Relaxed structures from a DFT study of an O vacancy holding one H in amorphous In2O3

They can include metastable forms and reference structures, such as a clean host or a free molecule. Learned potentials proposed many of the starting structures, and made any amorphous part.

A periodic cell (HIn72O107, charge -1), relaxed in r2SCAN:
180
Lattice="13.4625 0 0 0 13.4625 0 0 0 13.4625" pbc="T T T"
In 5.364 3.203 0.05
In 0.676 2.886 0.208
O 7.291 6.918 0.198
O 11.707 6.867 0.28
O 12.405 9.53 0.315
O 3.102 11.341 0.418
In 7.067 13.389 0.59
O 12.563 4.235 0.744
O 9.604 4.497 0.726
O 1.074 7.099 0.719
In 4.915 10.342 0.665
In 12.381 0.093 0.793
O 5.428 1.175 0.847
In 5.324 6.747 0.791
In 8.333 10.609 0.903
O 10.886 1.631 0.987
O 0.266 11.947 1.097
O 8.221 1.554 1.282
In 10.771 8.393 1.291
O 2.443 3.407 1.467
O 6.626 4.093 1.467
O 2.985 0.349 1.594
In 8.15 5.75 1.645
O 3.446 6.261 1.647
O 5.823 11.987 1.74
In 12.934 6.083 1.834
O 0.056 1.786 1.919
In 2.627 8.228 1.874
O 8.463 12.359 2.003
In 2.125 11.899 2.238
In 9.723 0.446 2.447
In 12.898 10.19 2.352
In 11.72 2.933 2.459
O 4.595 9.202 2.532
O 1.519 9.889 2.469
O 9.602 7.148 2.562
O 10.682 10.031 2.719
In 4.792 0.194 2.766
In 7.801 2.907 2.798
O 6.259 6.475 2.76
In 1.988 1.779 2.856
O 12.67 8.013 2.858
O 7.815 9.782 2.891
O 11.56 13.031 2.872
In 2.799 4.818 2.977
O 0.909 5.675 3.276
O 11.852 4.838 3.419
O 9.805 2.244 3.539
In 6.333 8.386 3.52
O 8.33 4.841 3.623
O 1.344 13.363 3.618
In 7.191 11.684 3.739
O 3.659 11.78 3.736
O 6.504 0.199 3.894
O 6.275 2.964 4.14
O 2.566 7.975 4.093
In 9.522 8.682 4.126
O 3.647 1.295 4.285
O 1.889 3.349 4.347
O 12.915 11.165 4.334
In 10.118 5.549 4.352
In 0.512 7.653 4.425
In 10.79 11.55 4.42
In 13.006 0.123 4.5
O 12.485 2.256 4.464
O 4.169 4.994 4.524
In 6.308 5.046 4.483
In 3.818 9.766 4.569
In 0.083 4.334 4.802
O 8.893 12.394 4.793
O 7.781 7.905 5.002
O 5.93 10.587 5.176
In 2.825 12.994 5.209
O 10.727 7.23 5.296
O 5.03 8.007 5.276
In 6.671 1.483 5.537
In 10.672 2.023 5.651
In 3.404 6.62 5.688
O 10.244 9.962 5.655
O 1.161 6.213 5.82
O 11.379 13.299 5.762
In 3.311 2.992 5.873
O 10.326 4.183 6
O 2.472 10.321 6.125
O 8.616 1.912 6.237
O 13.276 8.711 6.168
In 0.36 10.771 6.233
O 0.964 12.817 6.219
O 6.849 4.675 6.513
In 6.699 8.786 6.529
O 13.109 4.096 6.743
O 5.063 2.239 6.768
In 11.212 8.56 6.842
In 8.835 12.677 6.929
O 3.932 12.843 6.979
O 6.77 13.358 6.974
O 1.947 1.932 7.109
O 3.784 4.819 7.133
In 5.718 11.524 7.167
In 8.604 3.829 7.272
O 2.966 7.531 7.523
O 7.763 10.708 7.467
In 11.51 5.037 7.632
In 0.725 7.239 7.645
O 11.512 1.824 7.682
O 5.056 9.626 7.787
O 12.564 11.092 7.962
In 11.578 13.102 8.032
In 1.979 13.403 8.033
In 0.135 2.544 8.066
In 5.506 3.946 8.054
O 12.125 6.99 8.133
In 2.964 9.643 8.119
In 5.154 0.675 8.31
O 9.594 5.413 8.347
O 7.09 7.814 8.283
O 10.102 8.667 8.611
O 0.069 0.355 8.812
O 1.164 5.569 8.872
In 3.158 5.892 8.903
O 1.163 8.856 8.916
O 8.906 2.65 9.009
O 2.076 11.471 9.028
In 8.927 10.246 9.146
O 12.243 3.926 9.319
O 5.449 12.207 9.269
O 5.859 2.236 9.378
O 6.897 4.799 9.424
In 8.198 6.489 9.418
O 3.366 0.673 9.507
In 5.722 8.65 9.662
In 0.124 10.41 9.742
In 10.787 2.521 9.794
O 4.078 4.273 9.904
In 11.208 7.489 10.028
O 1.045 2.645 10.051
H 8.039 12.835 10.082
O 4.269 7.081 10.205
O 11.252 0.547 10.327
O 4.012 9.84 10.331
In 3.631 12.016 10.413
In 3.077 2.527 10.507
In 7.504 2.725 10.484
O 7.337 9.852 10.528
In 0.353 4.754 10.558
O 10.076 11.183 10.611
In 13.439 0.391 10.874
O 6.729 7.183 10.941
O 12.254 9.035 10.958
In 6.767 11.853 10.982
In 5.598 5.396 11.068
O 9.447 7.095 11.065
O 12.375 6.142 11.287
O 13.124 11.743 11.309
In 3.053 8.379 11.478
In 9.679 13.081 11.499
O 1.714 6.775 11.562
O 10.5 3.473 11.688
O 2.188 12.954 11.745
O 8.489 1.36 11.84
O 1.349 9.513 11.903
O 6.707 3.788 12.029
O 5.046 12.319 12.08
In 7.952 8.307 12.205
In 11.338 10.567 12.216
O 1.456 4.136 12.251
O 3.858 2.162 12.362
In 13.427 7.894 12.466
O 13.423 1.167 12.732
In 11.097 5.146 12.744
O 8.015 12.143 12.72
In 1.238 11.351 12.772
O 4.531 5.245 12.91
In 3.741 0.197 13.106
O 10.925 12.446 13.127
In 2.448 5.679 13.21
O 9.584 9.351 13.247
In 9.376 2.617 13.259
O 6.723 9.682 13.399
O 3.978 8.355 13.454

A periodic cell (HIn72O107, charge -1), relaxed in HSE06:
180
Lattice="13.4625 0 0 0 13.4625 0 0 0 13.4625" pbc="T T T"
In 5.38 3.198 0.021
O 3.982 8.329 0.021
In 0.66 2.88 0.226
O 7.268 6.947 0.218
O 11.716 6.852 0.314
O 12.375 9.515 0.321
O 3.119 11.313 0.44
In 7.051 13.386 0.629
O 9.58 4.5 0.669
O 1.069 7.093 0.742
In 4.911 10.317 0.714
In 12.399 0.08 0.792
O 5.428 1.184 0.849
O 12.564 4.223 0.809
In 5.312 6.704 0.802
In 8.299 10.616 0.907
O 10.909 1.624 0.995
O 0.273 11.931 1.082
O 8.239 1.551 1.249
In 10.744 8.392 1.267
O 6.636 4.095 1.435
O 2.414 3.38 1.499
O 2.994 0.328 1.594
In 8.158 5.757 1.622
O 3.432 6.235 1.65
O 5.814 11.988 1.748
O 0.057 1.758 1.918
In 12.941 6.089 1.869
In 2.625 8.212 1.883
O 8.462 12.359 2.016
In 2.121 11.884 2.238
In 9.735 0.442 2.417
O 1.511 9.877 2.445
In 12.896 10.155 2.357
In 11.739 2.906 2.489
O 9.586 7.162 2.536
O 4.595 9.189 2.557
O 10.692 10.003 2.722
In 4.783 0.176 2.772
In 7.829 2.918 2.754
O 6.259 6.464 2.767
In 1.989 1.757 2.86
O 12.693 8 2.893
O 7.781 9.79 2.881
O 11.551 13.015 2.862
In 2.782 4.8 2.985
O 0.905 5.653 3.303
O 11.854 4.815 3.443
O 9.806 2.224 3.521
In 6.327 8.369 3.527
O 8.343 4.842 3.591
O 1.336 13.349 3.615
O 3.632 11.76 3.748
In 7.195 11.673 3.766
O 6.474 0.165 3.917
O 6.32 2.937 4.104
O 2.564 7.976 4.092
In 9.515 8.669 4.112
O 3.63 1.273 4.275
O 12.91 11.158 4.331
O 1.89 3.333 4.363
In 6.299 5.003 4.449
In 10.121 5.513 4.358
In 0.528 7.654 4.445
In 10.788 11.536 4.416
In 12.999 0.107 4.483
O 12.479 2.238 4.471
O 4.168 5.017 4.505
In 3.818 9.763 4.585
In 0.087 4.32 4.82
O 8.891 12.349 4.822
O 7.767 7.961 5.007
O 5.924 10.6 5.206
In 2.821 12.987 5.211
O 10.677 7.21 5.28
O 5.019 8.024 5.284
In 6.694 1.475 5.528
O 10.263 9.935 5.627
In 10.668 2.007 5.662
In 3.405 6.623 5.684
O 11.386 13.297 5.742
O 1.167 6.23 5.834
In 3.29 2.966 5.891
O 10.344 4.17 6.007
O 2.454 10.297 6.125
O 8.613 1.959 6.228
O 13.258 8.714 6.17
In 0.354 10.772 6.228
O 0.978 12.809 6.222
O 6.847 4.666 6.477
In 6.678 8.807 6.533
O 5.065 2.237 6.732
O 13.113 4.108 6.756
In 11.194 8.521 6.813
In 8.834 12.621 6.952
O 3.929 12.846 6.975
O 6.783 13.359 6.973
O 1.933 1.917 7.11
O 3.779 4.803 7.121
In 5.719 11.535 7.184
In 8.608 3.86 7.254
O 2.97 7.529 7.518
O 7.76 10.712 7.501
In 11.502 5.03 7.649
In 0.719 7.255 7.647
O 11.538 1.811 7.68
O 5.043 9.645 7.804
In 5.512 3.95 8.019
O 12.612 11.158 7.969
In 11.587 13.115 8.005
In 1.971 13.4 8.042
In 0.146 2.559 8.079
O 12.118 6.981 8.129
In 2.96 9.646 8.109
In 5.151 0.68 8.287
O 9.571 5.475 8.285
O 7.098 7.866 8.293
O 10.17 8.733 8.6
O 0.09 0.394 8.862
O 1.167 5.642 8.908
In 3.161 5.888 8.884
O 1.156 8.888 8.882
O 8.947 2.75 9.022
O 2.099 11.478 9.034
In 8.915 10.217 9.173
O 5.905 2.242 9.307
O 12.231 3.926 9.319
O 5.452 12.229 9.267
O 6.874 4.829 9.392
In 8.175 6.501 9.4
O 3.375 0.691 9.491
In 5.706 8.655 9.669
In 0.125 10.416 9.728
In 10.8 2.512 9.814
O 4.089 4.274 9.879
O 1.108 2.779 10
In 11.21 7.516 10.025
H 8.036 12.825 10.088
O 4.252 7.083 10.195
O 11.238 0.534 10.321
O 4.017 9.84 10.361
In 3.644 12.023 10.41
In 3.095 2.532 10.485
In 7.506 2.731 10.451
O 7.314 9.864 10.536
In 0.348 4.779 10.554
O 10.05 11.165 10.643
In 13.362 0.327 10.901
O 6.705 7.184 10.943
In 5.577 5.4 11.045
O 9.408 7.191 10.992
O 12.272 9.038 10.965
In 6.759 11.859 10.996
O 12.359 6.155 11.297
O 13.144 11.709 11.315
In 3.069 8.38 11.504
In 9.666 13.069 11.495
O 1.72 6.796 11.595
O 10.622 3.441 11.725
O 8.558 1.405 11.776
O 2.216 12.928 11.762
O 1.364 9.497 11.946
O 6.67 3.779 11.972
O 5.047 12.378 12.053
In 7.917 8.318 12.203
In 11.34 10.562 12.217
O 1.371 4.183 12.306
O 3.852 2.171 12.351
In 13.436 7.896 12.482
O 13.435 1.158 12.725
O 8.001 12.186 12.734
In 11.165 5.113 12.79
In 1.275 11.337 12.779
O 4.521 5.237 12.902
In 3.745 0.213 13.104
O 10.954 12.459 13.092
In 9.431 2.6 13.24
In 2.439 5.686 13.216
O 9.547 9.358 13.261
O 6.702 9.721 13.381

A periodic cell (HIn72O107, charge +1), relaxed in r2SCAN:
180
Lattice="13.4625 0 0 0 13.4625 0 0 0 13.4625" pbc="T T T"
In 5.396 3.226 0.136
O 3.996 8.295 0.106
In 0.745 2.883 0.206
O 11.737 6.849 0.268
O 7.299 6.986 0.252
O 12.442 9.514 0.304
In 6.866 13.352 0.428
O 3.054 11.165 0.486
O 12.582 4.203 0.721
O 9.634 4.478 0.738
O 1.097 7.128 0.711
In 12.449 0.101 0.784
O 10.854 1.624 0.785
In 4.878 10.266 0.799
In 8.368 10.615 0.843
In 5.339 6.697 0.872
O 5.364 1.276 1.003
O 8.117 1.526 1.1
O 0.286 11.911 1.128
In 10.797 8.371 1.278
O 2.466 3.314 1.514
O 6.662 4.154 1.492
O 2.942 0.294 1.625
In 8.201 5.759 1.651
O 3.438 6.203 1.698
In 12.976 6.052 1.818
O 5.766 11.966 1.771
O 0.043 1.749 1.866
O 8.371 12.359 1.914
In 2.575 8.154 2.005
In 9.708 0.404 2.149
In 11.637 2.929 2.29
In 2.136 11.851 2.285
In 12.921 10.157 2.371
O 9.603 7.16 2.55
O 4.544 9.144 2.639
O 1.532 9.847 2.649
In 7.796 2.84 2.73
O 10.678 10.03 2.695
In 4.776 0.197 2.807
O 6.273 6.475 2.817
O 12.651 7.986 2.824
O 7.774 9.771 2.804
O 11.508 13.034 2.821
In 1.952 1.742 2.894
In 2.752 4.753 3.003
O 11.827 4.791 3.318
O 0.892 5.632 3.338
O 9.755 2.149 3.364
O 8.382 4.791 3.593
In 6.343 8.391 3.558
In 7.143 11.666 3.684
O 1.347 13.34 3.674
O 3.663 11.791 3.787
O 6.484 0.162 3.935
O 6.314 2.915 4.128
In 9.504 8.73 4.101
O 2.459 7.79 4.225
O 3.656 1.286 4.325
O 12.408 2.194 4.279
In 10.161 5.581 4.282
O 12.89 11.211 4.336
In 12.964 0.084 4.439
O 1.865 3.315 4.407
In 6.393 4.983 4.443
In 10.763 11.556 4.359
O 4.215 4.864 4.514
In 0.337 7.516 4.492
In 3.787 9.778 4.616
In 13.408 4.165 4.785
O 8.854 12.309 4.774
O 7.79 7.967 5.02
O 10.646 7.288 5.233
O 5.929 10.598 5.212
O 5.045 8.064 5.317
In 2.827 12.993 5.273
In 10.63 2.014 5.431
In 6.732 1.439 5.543
In 3.632 6.572 5.623
O 10.233 10.006 5.685
In 3.472 2.958 5.802
O 11.38 13.319 5.779
O 10.433 4.179 5.888
O 13.415 6.011 5.916
O 8.647 1.995 6.142
O 2.462 10.361 6.134
O 13.192 8.762 6.154
In 0.342 10.777 6.24
O 0.984 12.821 6.309
O 6.937 4.788 6.504
In 6.718 8.841 6.55
O 12.961 3.458 6.682
O 5.237 2.324 6.831
In 11.129 8.498 6.831
In 8.856 12.428 6.877
O 3.999 12.876 7.033
O 6.851 13.363 7.047
O 2.26 1.895 7.162
In 8.705 3.867 7.169
O 3.846 4.931 7.152
O 2.654 7.448 7.195
In 5.715 11.562 7.231
In 11.736 4.968 7.495
O 7.708 10.604 7.501
In 0.56 7.234 7.595
O 10.954 1.682 7.705
H 9.989 1.554 7.833
O 4.997 9.708 7.854
In 5.585 4.129 8.04
In 2.913 9.479 8.05
In 11.712 13.104 8.009
O 12.663 11.207 8.057
In 2.05 13.344 8.1
In 0.626 2.729 8.189
O 12.026 6.962 8.193
O 6.891 7.659 8.237
O 9.756 5.332 8.28
In 5.244 0.715 8.353
O 9.967 8.581 8.598
O 0.14 0.6 8.809
O 1.16 5.542 8.761
O 1.047 8.88 8.778
O 8.895 2.618 8.931
In 3.129 6.098 8.879
In 9.02 10.321 9.142
O 2.232 11.394 9.132
In 8.312 6.521 9.156
O 12.396 3.83 9.311
O 5.669 12.278 9.443
O 3.445 0.654 9.548
O 5.626 2.389 9.531
O 7.051 4.807 9.468
O 3.772 7.945 9.642
In 5.735 8.746 9.643
In 10.792 2.618 9.85
In 0.215 10.396 9.82
O 4.235 4.668 9.943
O 1.485 2.941 10.057
In 11.168 7.466 10.062
O 11.288 0.6 10.314
In 3.504 2.644 10.393
In 7.5 2.712 10.4
O 7.5 9.726 10.486
In 3.761 12.13 10.473
In 0.463 4.836 10.569
O 10.121 11.287 10.597
In 13.394 0.366 10.869
O 9.299 7.056 10.955
O 12.228 9.034 10.958
O 4.576 10.179 11.044
O 6.314 7.298 11.085
In 5.853 5.315 11.2
O 12.421 6.171 11.281
O 13.148 11.765 11.339
In 6.481 11.313 11.428
O 1.895 6.87 11.529
O 8.568 1.355 11.638
O 10.385 3.595 11.638
In 3.195 8.578 11.584
In 9.77 13.121 11.578
O 1.37 9.577 11.77
O 2.291 12.943 11.808
O 6.893 3.676 12.126
In 7.909 8.239 12.147
In 11.344 10.551 12.229
O 5.276 12.78 12.331
O 3.894 2.33 12.379
O 1.354 4.315 12.381
In 0.015 7.904 12.439
O 8.058 12.17 12.587
O 0.046 1.165 12.699
In 11.173 5.108 12.772
In 1.283 11.365 12.794
O 4.619 5.229 12.947
In 9.2 2.699 13.149
In 3.683 0.401 13.155
In 2.534 5.767 13.194
O 9.574 9.307 13.21
O 6.674 9.882 13.225
O 10.953 12.414 13.189

A periodic cell (HIn72O107, charge +1), relaxed in HSE06:
180
Lattice="13.4625 0 0 0 13.4625 0 0 0 13.4625" pbc="T T T"
In 5.415 3.226 0.115
O 4.014 8.292 0.117
In 0.72 2.886 0.203
O 11.739 6.847 0.289
O 7.277 7.001 0.252
O 12.418 9.514 0.305
In 6.873 13.353 0.45
O 3.051 11.114 0.531
O 9.604 4.495 0.691
O 1.09 7.138 0.727
In 12.463 0.095 0.772
O 10.875 1.625 0.81
O 12.575 4.203 0.752
In 4.884 10.268 0.839
In 5.328 6.679 0.873
In 8.34 10.615 0.858
O 5.383 1.292 1.017
O 8.142 1.53 1.09
O 0.298 11.909 1.113
In 10.784 8.379 1.262
O 2.43 3.312 1.519
O 6.67 4.16 1.47
O 2.964 0.279 1.625
In 8.201 5.774 1.632
O 3.425 6.196 1.689
In 12.972 6.065 1.835
O 5.773 11.975 1.789
O 0.044 1.734 1.857
O 8.382 12.364 1.921
In 2.583 8.159 2.002
In 9.716 0.407 2.152
In 11.669 2.915 2.322
In 2.131 11.842 2.296
In 12.918 10.139 2.37
O 9.594 7.175 2.529
O 1.517 9.836 2.643
In 7.826 2.865 2.695
O 4.55 9.146 2.662
O 10.685 10.014 2.698
In 4.78 0.198 2.81
O 6.264 6.471 2.816
O 12.661 7.983 2.847
O 7.742 9.785 2.801
O 11.503 13.026 2.806
In 1.957 1.736 2.88
In 2.739 4.752 2.998
O 11.825 4.782 3.339
O 0.889 5.62 3.324
O 9.761 2.148 3.36
O 8.383 4.807 3.571
In 6.343 8.377 3.56
In 7.149 11.664 3.705
O 1.342 13.349 3.667
O 3.638 11.784 3.805
O 6.438 0.122 3.988
O 6.357 2.891 4.094
In 9.515 8.712 4.092
O 2.48 7.779 4.211
O 3.641 1.291 4.31
O 12.408 2.201 4.299
In 10.159 5.556 4.294
O 12.887 11.214 4.328
In 12.953 0.086 4.396
O 1.858 3.314 4.4
In 6.378 4.946 4.413
In 10.764 11.545 4.36
O 4.207 4.877 4.5
In 0.379 7.534 4.484
In 3.812 9.789 4.635
In 13.42 4.193 4.803
O 8.858 12.288 4.791
O 7.787 8.02 5.013
O 10.605 7.26 5.243
O 5.93 10.61 5.249
O 5.052 8.072 5.326
In 2.832 13.016 5.269
In 10.619 2.016 5.433
In 6.734 1.441 5.542
In 3.64 6.58 5.617
O 10.256 9.98 5.648
O 11.396 13.333 5.743
In 3.431 2.946 5.806
O 10.42 4.172 5.911
O 0.04 6.044 5.891
O 8.64 2.005 6.146
O 13.194 8.767 6.149
O 2.458 10.308 6.134
In 0.354 10.776 6.224
O 1.016 12.799 6.301
O 6.916 4.748 6.472
In 6.728 8.868 6.549
O 12.978 3.529 6.707
O 5.207 2.312 6.799
In 11.143 8.489 6.803
In 8.84 12.441 6.889
O 3.989 12.866 7.03
O 2.218 1.88 7.147
O 3.838 4.921 7.14
O 6.841 13.371 7.059
In 8.685 3.874 7.174
O 2.674 7.435 7.204
In 5.713 11.568 7.255
In 11.691 4.95 7.542
O 7.718 10.631 7.534
In 0.563 7.237 7.59
O 10.954 1.674 7.7
H 9.992 1.563 7.827
O 4.997 9.713 7.877
In 11.669 13.072 7.947
In 5.563 4.103 8.008
In 2.921 9.463 8.041
O 12.707 11.237 8.046
In 2.019 13.332 8.101
In 0.594 2.698 8.193
O 12.024 6.935 8.175
O 6.969 7.728 8.242
In 5.207 0.711 8.332
O 9.707 5.35 8.28
O 10.093 8.678 8.599
O 0.109 0.597 8.821
O 1.156 5.61 8.811
O 1.06 8.884 8.768
O 8.893 2.644 8.944
In 3.129 6.089 8.868
O 2.237 11.39 9.125
In 8.257 6.487 9.221
In 9.011 10.298 9.168
O 12.374 3.812 9.323
O 7.006 4.784 9.432
O 5.645 12.296 9.448
O 3.417 0.658 9.531
O 5.615 2.373 9.497
In 5.746 8.737 9.645
O 3.805 7.907 9.678
In 0.234 10.4 9.806
In 10.767 2.614 9.865
O 4.213 4.649 9.928
O 1.499 2.997 10.015
In 11.192 7.492 10.045
O 11.23 0.612 10.336
In 3.488 2.632 10.39
In 7.471 2.685 10.388
In 3.757 12.12 10.446
O 7.484 9.736 10.512
In 0.442 4.837 10.566
O 10.097 11.281 10.616
In 13.276 0.349 10.864
O 9.323 7.109 10.926
O 6.426 7.232 10.998
O 12.253 9.041 10.968
O 4.579 10.174 11.038
In 5.807 5.298 11.173
O 12.413 6.18 11.286
O 13.181 11.761 11.327
In 6.463 11.303 11.466
O 8.584 1.377 11.633
O 1.893 6.904 11.577
In 3.197 8.587 11.598
In 9.737 13.108 11.584
O 10.454 3.578 11.667
O 1.385 9.592 11.782
O 2.381 12.903 11.842
O 6.841 3.678 12.073
In 7.918 8.235 12.15
In 11.361 10.561 12.219
O 3.916 2.321 12.365
O 1.319 4.329 12.389
In 0.03 7.917 12.448
O 5.325 12.794 12.373
O 8.053 12.172 12.604
O 0.063 1.153 12.68
In 11.193 5.113 12.79
In 1.32 11.376 12.796
O 4.605 5.236 12.938
O 10.988 12.432 13.145
In 3.722 0.405 13.162
In 9.266 2.678 13.15
In 2.514 5.769 13.2
O 9.548 9.317 13.228
O 6.657 9.889 13.239

A periodic cell (HIn72O107, charge +1), relaxed in r2SCAN:
180
Lattice="13.4625 0 0 0 13.4625 0 0 0 13.4625" pbc="T T T"
In 5.368 3.241 0.059
O 4.014 8.332 0.102
In 0.681 2.899 0.235
O 11.71 6.856 0.253
O 7.286 7.099 0.312
O 12.467 9.499 0.33
In 6.902 13.385 0.438
O 3.059 11.213 0.454
O 12.526 4.21 0.749
O 9.581 4.531 0.675
O 1.071 7.131 0.722
In 12.4 0.105 0.824
In 4.893 10.308 0.783
O 5.363 1.275 0.938
O 10.842 1.622 0.886
In 5.325 6.68 0.863
In 8.366 10.624 0.89
O 0.256 11.927 1.109
O 8.132 1.557 1.15
In 10.8 8.371 1.294
O 6.617 4.176 1.446
O 2.43 3.322 1.494
O 2.93 0.312 1.619
In 8.17 5.779 1.645
O 3.422 6.211 1.66
O 5.775 12.007 1.741
In 12.925 6.068 1.815
O 0.01 1.764 1.93
In 2.613 8.197 1.908
O 8.372 12.389 1.915
In 9.667 0.449 2.305
In 2.118 11.86 2.26
In 11.663 2.92 2.418
In 12.895 10.182 2.373
O 9.599 7.157 2.555
O 4.607 9.171 2.589
O 1.506 9.853 2.57
In 7.775 2.898 2.726
O 10.647 10.038 2.676
In 4.76 0.215 2.788
O 6.249 6.458 2.806
O 7.761 9.788 2.832
O 11.496 13.044 2.842
In 1.94 1.738 2.899
O 12.636 8.003 2.851
In 2.771 4.758 2.975
O 0.899 5.662 3.248
O 11.838 4.819 3.403
O 9.76 2.221 3.452
O 8.327 4.821 3.6
In 6.341 8.362 3.55
In 7.132 11.674 3.709
O 3.665 11.78 3.735
O 1.318 13.316 3.651
O 6.452 0.162 3.932
O 6.273 2.931 4.098
O 2.586 7.936 4.11
In 9.524 8.679 4.113
O 3.609 1.265 4.333
In 10.11 5.523 4.338
O 12.86 11.193 4.329
O 12.438 2.237 4.441
O 1.849 3.321 4.364
In 0.517 7.642 4.39
In 10.731 11.555 4.376
In 12.955 0.115 4.457
O 4.151 4.92 4.526
In 6.295 5.002 4.458
In 3.814 9.759 4.556
In 0.051 4.326 4.79
O 8.84 12.357 4.773
O 7.789 7.946 5.021
O 5.868 10.574 5.219
In 2.808 12.936 5.244
O 10.712 7.212 5.26
O 5.026 7.98 5.325
In 6.651 1.471 5.525
In 10.65 2.008 5.611
O 10.257 9.954 5.639
In 3.392 6.561 5.667
O 1.121 6.187 5.787
O 11.341 13.286 5.751
In 3.307 2.961 5.869
O 10.325 4.153 5.982
O 2.439 10.398 6.044
O 13.286 8.723 6.126
O 8.611 1.88 6.203
In 0.293 10.792 6.226
O 0.945 12.818 6.276
O 6.838 4.701 6.497
In 6.646 8.81 6.514
O 13.121 4.064 6.744
O 5.086 2.25 6.792
In 11.245 8.519 6.779
In 8.828 12.697 6.895
O 3.95 12.823 7.033
O 6.764 13.38 7.017
O 1.998 1.907 7.154
In 8.588 3.812 7.219
O 3.741 4.844 7.155
In 5.701 11.538 7.232
O 7.71 10.726 7.356
O 2.933 7.542 7.455
In 11.51 4.978 7.633
In 0.697 7.207 7.599
O 11.518 1.812 7.677
O 5.011 9.637 7.93
In 5.469 3.994 8.021
In 2.9 9.635 7.952
O 12.621 11.172 8.046
In 11.687 13.144 7.954
In 0.189 2.547 8.079
O 12.112 6.938 8.093
In 2.02 13.371 8.068
O 9.581 5.387 8.308
O 7.366 8.075 8.35
In 5.222 0.677 8.359
O 10.356 8.816 8.623
O 1.127 8.886 8.796
O 0.127 0.394 8.853
O 1.161 5.618 8.9
In 3.14 6.003 8.93
In 8.742 9.941 8.934
O 8.855 2.621 8.956
O 2.238 11.405 9.107
O 12.249 3.869 9.328
O 6.88 4.809 9.392
In 8.216 6.442 9.412
O 5.643 12.229 9.43
O 3.412 0.643 9.526
O 5.68 2.317 9.473
In 5.767 8.668 9.712
In 10.742 2.489 9.765
In 0.24 10.409 9.808
O 4.079 4.425 9.932
H 10.751 11.423 9.874
O 1.159 2.701 10.042
In 11.284 7.494 10.012
O 4.235 7.3 10.154
O 11.252 0.523 10.352
In 3.218 2.562 10.415
In 7.455 2.742 10.43
In 0.36 4.713 10.542
O 10.033 11.226 10.498
In 3.741 12.115 10.48
O 7.501 9.741 10.572
In 13.455 0.414 10.898
O 6.747 7.135 10.937
O 4.538 10.076 10.944
O 9.48 7.119 10.998
O 12.27 9.064 10.991
In 5.622 5.381 11.086
O 12.426 6.158 11.27
O 13.106 11.768 11.329
In 6.467 11.322 11.42
O 10.454 3.503 11.633
O 1.828 6.907 11.581
In 3.184 8.523 11.589
In 9.738 13.161 11.628
O 8.499 1.378 11.711
O 1.401 9.611 11.744
O 2.233 12.968 11.775
O 6.762 3.79 12.042
In 8.026 8.25 12.195
O 1.363 4.239 12.318
In 11.401 10.545 12.288
O 5.183 12.711 12.27
O 3.827 2.3 12.355
In 0.028 7.898 12.438
O 8.048 12.196 12.56
In 11.132 5.126 12.72
O 0.001 1.16 12.757
In 1.262 11.376 12.785
O 4.554 5.274 12.906
In 3.661 0.384 13.15
In 9.291 2.674 13.19
In 2.463 5.733 13.192
O 9.609 9.37 13.225
O 6.69 9.92 13.215
O 10.927 12.388 13.176
